Relaxed surfaces of CaSnP2O8 (C2/m)

Miller indices refer to the conventional cell with roughly a = 8.2 Å, b = 5.3 Å, c = 7.3 Å, beta = 90.6°. A slab's termination, or an adsorbate's site, needn't be the most stable one. Unless it was free, the lattice is the bulk crystal's, which may come from another functional.

A (11-2) slab (4 Ca, 32 O, 8 P and 4 Sn atoms), relaxed in r2SCAN with the first 22 atoms held:
48
Lattice="4.79 0 0 -1.1784 11.2844 0 0 0 26.4793" pbc="T T F"
O 4.165 2.25 11.034
O 0.849 7.394 11.294
O 0.166 4.566 11.442
P -0.609 7.89 11.577
Ca 0 0 11.839
Sn 1.806 5.642 11.839
P 4.22 3.394 12.101
O 3.446 6.718 12.236
O 2.762 3.89 12.385
O -0.554 9.034 12.645
O 1.876 0.556 13.112
O 0.006 2.844 13.368
O 1.257 5.65 13.834
O 2.731 10.794 14.094
O 2.048 7.966 14.243
P 2.452 0.006 14.378
Ca 1.882 3.4 14.64
Sn 3.688 9.042 14.64
P 1.312 6.794 14.902
O 0.537 10.118 15.037
O -0.146 7.29 15.186
O 2.506 1.15 15.446
O 1.831 5.691 7.65
O 3.653 3.997 8.342
O 3.158 1.053 8.373
O 1.059 9.966 8.404
P 2.275 4.662 8.639
O 1.384 3.425 8.934
Ca 1.734 7.869 9.015
Sn 4.544 2.306 9.051
P 1.166 11.251 9.195
O 0.917 0.639 9.426
O 2.435 5.514 9.955
O 3.608 8.39 10.277
O 1.752 11.008 10.569
O 3.742 3.676 15.91
O 1.886 6.294 16.202
O 3.058 9.17 16.524
O 0.965 2.76 17.053
P 4.327 3.433 17.285
Sn 2.127 1.093 17.428
Ca 3.76 6.815 17.464
O -0.681 11.259 17.545
P 3.219 10.022 17.84
O 3.514 2.347 18.106
O -0.355 4.719 18.075
O 1.841 10.687 18.138
O 3.662 8.993 18.83

A (001) slab (4 Ca, 32 O, 8 P and 4 Sn atoms), relaxed in r2SCAN with the first 18 atoms held:
48
Lattice="4.79 0 0 1.0264 8.8097 0 0 0 29.3702" pbc="T T F"
O 0.473 1.325 12.633
O 1.876 3.45 12.633
O 3.381 5.73 12.633
O 4.784 7.855 12.633
P 0.418 2.887 12.729
P 3.326 7.291 12.729
O 4.632 3.267 14.057
O 2.75 7.672 14.057
Ca 4.638 0.1 14.685
Ca 2.756 4.505 14.685
O 2.762 1.339 15.314
O 0.881 5.744 15.314
P 2.186 1.719 16.641
P 5.095 6.124 16.641
O 0.729 1.156 16.738
O 2.132 3.281 16.738
O 3.637 5.56 16.738
O 5.04 7.686 16.738
Ca 5.746 8.53 7.875
O 0.942 6.226 7.987
O 2.878 1.018 8.137
P 5.196 6.088 9.398
P 2.329 1.569 9.455
O 2.237 3.093 9.517
O 3.845 5.378 9.486
O 0.873 0.956 9.551
O 4.979 7.612 9.775
O 1.292 5.533 10.51
O 3.074 1.136 10.717
Sn 2.853 4.417 11
Sn 4.702 0.061 11.168
O 4.486 3.366 11.464
O 2.58 7.784 11.484
O 2.908 1.24 17.906
O 1.05 5.632 17.887
Sn 2.692 4.544 18.202
Sn 4.541 0.188 18.371
O 4.32 3.47 18.653
O 2.339 7.882 18.86
O 3.442 5.804 19.595
O 1.731 3.649 19.819
O 0.368 1.512 19.853
P 5.066 3.037 19.915
O 4.576 8.037 19.884
P 3.225 7.327 19.972
O 4.517 3.587 21.233
O 2.689 7.189 21.383
Ca 2.675 4.885 21.495

A (101) slab (4 Ca, 32 O, 8 P and 4 Sn atoms), relaxed in r2SCAN with the first 16 atoms held:
48
Lattice="5.2783 0 0 0 10.8785 0 0 0 25.0427" pbc="T T F"
P 2.639 5.363 10.736
Ca 2.639 1.865 11.203
Sn 0 7.304 11.203
P 2.639 9.245 11.671
O 1.366 8.5 12.196
O 3.912 8.5 12.196
O 2.639 10.639 12.213
O 2.639 5.527 12.26
O 0 0.964 12.829
O 1.273 3.103 12.847
O 4.005 3.103 12.847
O 0 6.076 12.783
P 0 2.358 13.372
Sn 2.639 4.299 13.84
Ca 0 9.739 13.84
P 0 6.24 14.307
O 1.248 9.047 7.529
O 4.031 9.047 7.529
O 0 2.508 7.796
O 0 6.827 7.76
P 0 8.287 8.1
Sn 2.639 10.122 8.484
Ca 0 4.622 8.808
P 0 1.587 8.993
O 1.299 0.678 9.072
O 3.979 0.678 9.072
O 0 8.546 9.638
O 2.639 3.979 10.133
O 1.358 6.08 10.224
O 3.921 6.08 10.224
O 2.639 9.081 10.152
O 0 2.425 10.268
O 1.282 5.523 14.819
O 3.997 5.523 14.819
O 2.639 9.178 14.774
O 0 2.522 14.89
O 0 7.624 14.91
O 2.639 3.058 15.405
O 1.34 0.046 15.97
O 3.938 0.046 15.97
P 2.639 10.016 16.05
Ca 2.639 6.981 16.234
Sn 0 1.481 16.559
P 2.639 3.317 16.943
O 2.639 9.095 17.247
O 2.639 4.776 17.283
O 1.392 2.557 17.513
O 3.887 2.557 17.513

A (112) slab (4 Ca, 32 O, 8 P and 4 Sn atoms), relaxed in r2SCAN with the first 20 atoms held:
48
Lattice="4.79 0 0 0.8745 11.4399 0 0 0 25.2548" pbc="T T F"
P 5.056 10.1 10.738
O 4.014 4.912 10.85
O 4.644 2.506 10.959
Ca 1.73 1.148 11.246
Sn 4.562 6.868 11.246
O 4.48 11.229 11.533
O 5.111 8.823 11.642
P 4.068 3.635 11.754
O 2.61 3.257 12.183
O 1.412 6.261 12.219
O 4.804 4.043 13.035
O 3.606 7.047 13.072
P 2.148 6.669 13.501
O 1.105 1.481 13.613
O 2.61 10.515 13.721
Sn 1.654 3.437 14.009
Ca 4.486 9.157 14.009
O 1.572 7.798 14.296
O 2.202 5.392 14.405
P 1.16 0.204 14.517
O 1.345 0.153 7.142
O 2.925 2.281 7.066
P 1.852 1.552 7.812
O 2.177 8.453 8.087
O 0.737 2.483 8.214
O 2.784 5.977 8.256
Ca 3.887 3.939 8.363
Sn 2.679 10.309 8.612
P 2.201 7.144 8.997
O 2.438 0.86 9.124
O 4.461 9.777 9.345
O 0.75 6.838 9.439
O 2.967 7.572 10.272
O 1.753 10.475 10.391
O 5.338 11.27 14.864
O 3.249 2.732 14.982
O 0.676 3.466 15.815
O 1.755 0.528 15.909
O 3.778 9.444 16.131
P 4.015 3.16 16.258
Sn 4.411 11.435 16.642
Ca 2.329 6.365 16.892
O 3.432 4.327 16.999
O 0.689 7.821 17.041
O 4.039 1.851 17.168
P 4.364 8.753 17.443
O 4.871 10.151 18.112
O 3.291 8.024 18.188
